Relaxed crystal structures

LiYO2 (P21/c), relaxed in r2SCAN0:
{"group": "P2_1/c", "cell": {"a": 6.182, "b": 6.063, "c": 6.297, "beta": 119.79}, "sites": [["Li", "4e", 0.2026, 0.1606, 0.4241], ["Y", "4e", 0.2695, 0.6322, 0.5257], ["O", "4e", 0.0492, 0.6057, 0.7368], ["O", "4e", 0.4837, 0.1779, 0.1444]]}
